Relaxed structures: Fd-3m HfMo2(111) on P63/mmc Ta4AlC3(0001)

1 cell of HfMo2(111) on 3 of Ta4AlC3(0001), with [1-10] along [1-100]; the film is strained by +1.4% and +1.4% in the plane and −1.4% along its normal. The learned potential PET-MAD placed the film on the substrate, for up to three pairs of terminations. DFT then relaxed up to 6 Å on each side of the interface, with the rest of the substrate held and the rest of the film rigid, and the same atoms of each slab alone.

The interface (3 Al, 9 C, 6 Hf, 12 Mo and 12 Ta atoms), relaxed in r2SCAN+rVV10:
42
Lattice="0 5.4013 0 -4.6777 -2.7007 0 0 0 36" pbc="T T F"
Al -4.677 0.896 6.505
Al -1.559 0.896 6.505
Al -3.118 3.596 6.505
Ta -3.122 0.004 8.699
Ta -0.004 0.004 8.699
Ta -1.563 2.704 8.699
C -1.561 -0.899 9.892
C -3.12 1.801 9.892
C -0.002 1.801 9.892
Ta -3.12 -1.802 11.178
Ta -1.56 0.899 11.178
Ta -0.001 3.6 11.178
C -3.121 0.001 12.5
C -0.003 0.002 12.494
C -1.562 2.701 12.496
Ta -4.673 -0.889 13.839
Ta -1.573 -0.894 13.841
Ta -3.122 1.79 13.838
C -3.118 -1.763 15.115
C -4.651 0.883 15.114
C -1.594 0.884 15.115
Ta -0.001 0.002 16.248
Ta -1.562 2.701 16.264
Ta -3.122 0.005 16.498
Mo -0.776 1.363 18.634
Mo -3.1 2.69 18.632
Mo -0.802 4.032 18.625
Hf -3.12 -0.008 20.156
Mo -0.003 5.391 20.75
Hf -1.563 2.689 21.267
Mo -3.897 -1.353 22.887
Mo -1.562 -0.008 22.88
Mo -3.898 1.342 22.881
Hf -1.558 2.695 24.494
Mo -3.119 -0.006 25.032
Hf -4.676 2.697 25.542
Mo -2.337 1.342 27.149
Mo -2.335 4.047 27.146
Mo -4.671 -0.005 27.152
Hf -4.669 2.698 28.717
Mo -1.552 2.694 29.212
Hf -3.113 -0.003 29.623

The strained slab of Fd-3m HfMo2(111) alone (6 Hf and 12 Mo atoms), relaxed in r2SCAN+rVV10:
18
Lattice="0 5.4013 0 -4.6777 -2.7007 0 0 0 24" pbc="T T F"
Mo -0.827 1.411 6.493
Mo -3.054 2.702 6.489
Mo -0.841 3.971 6.483
Hf -3.131 -0.004 7.965
Mo -0.009 0.002 8.525
Hf -1.571 2.697 9.077
Mo -3.905 -1.345 10.673
Mo -1.573 -0.001 10.674
Mo -3.907 1.346 10.675
Hf -1.569 2.7 12.302
Mo -3.13 -0.001 12.839
Hf -0.01 0.002 13.349
Mo -2.346 -1.35 14.954
Mo -2.348 1.347 14.957
Mo -0.004 2.701 14.96
Hf -0.003 0.002 16.524
Mo -1.563 2.699 17.019
Hf -3.124 0.002 17.431

The interface (3 Al, 9 C, 6 Hf, 12 Mo and 12 Ta atoms), relaxed in r2SCAN+rVV10:
42
Lattice="0 5.4013 0 -4.6777 -2.7007 0 0 0 35.84" pbc="T T F"
Al -4.677 0.896 6.534
Al -1.559 0.896 6.534
Al -3.118 3.596 6.534
Ta -3.122 0.004 8.727
Ta -0.004 0.004 8.727
Ta -1.563 2.704 8.727
C -1.561 -0.899 9.921
C -3.12 1.801 9.921
C -0.002 1.801 9.921
Ta -3.12 -1.802 11.207
Ta -1.56 0.899 11.207
Ta -0.001 3.6 11.207
C -3.12 0.002 12.529
C 0 0 12.529
C -1.563 2.7 12.529
Ta -3.119 1.802 13.848
Ta -1.56 -0.898 13.872
Ta -0.007 1.799 13.867
C -3.129 -1.784 15.146
C -1.543 0.902 15.148
C -0.009 3.583 15.147
Ta -3.084 0.026 16.359
Ta -1.6 2.72 16.364
Ta -0.001 5.359 16.359
Hf -4.665 -0.909 18.653
Mo -1.548 4.491 18.703
Hf -3.112 1.795 19.336
Mo -3.093 -0.915 21.01
Mo -0.788 0.434 21.01
Mo -0.773 3.164 21.005
Hf -3.111 1.792 22.598
Mo -4.67 -0.908 23.15
Hf -1.552 4.493 23.683
Mo -3.892 0.44 25.283
Mo -1.549 1.79 25.282
Mo -3.889 3.141 25.282
Hf -1.55 4.495 26.864
Mo -3.11 1.795 27.404
Hf -4.669 -0.905 27.979
Mo -2.307 0.383 29.419
Mo -2.294 3.191 29.416
Mo -0.044 4.497 29.42

The strained slab of Fd-3m HfMo2(111) alone (6 Hf and 12 Mo atoms), relaxed in r2SCAN+rVV10:
18
Lattice="0 5.4013 0 -4.6777 -2.7007 0 0 0 24" pbc="T T F"
Hf -4.671 -0.903 6.549
Mo -1.537 -0.877 7.019
Hf -3.1 1.817 7.507
Mo -3.108 -0.889 9.028
Mo -0.762 0.464 9.029
Mo -0.761 3.157 9.028
Hf -3.104 1.81 10.641
Mo -4.663 -0.893 11.142
Hf -1.545 -0.892 11.701
Mo -3.885 0.457 13.302
Mo -1.542 1.807 13.3
Mo -3.883 3.158 13.3
Hf -1.543 -0.89 14.883
Mo -3.103 1.811 15.422
Hf -4.663 -0.888 15.997
Mo -2.301 0.4 17.437
Mo -2.287 3.208 17.434
Mo -0.037 4.513 17.439
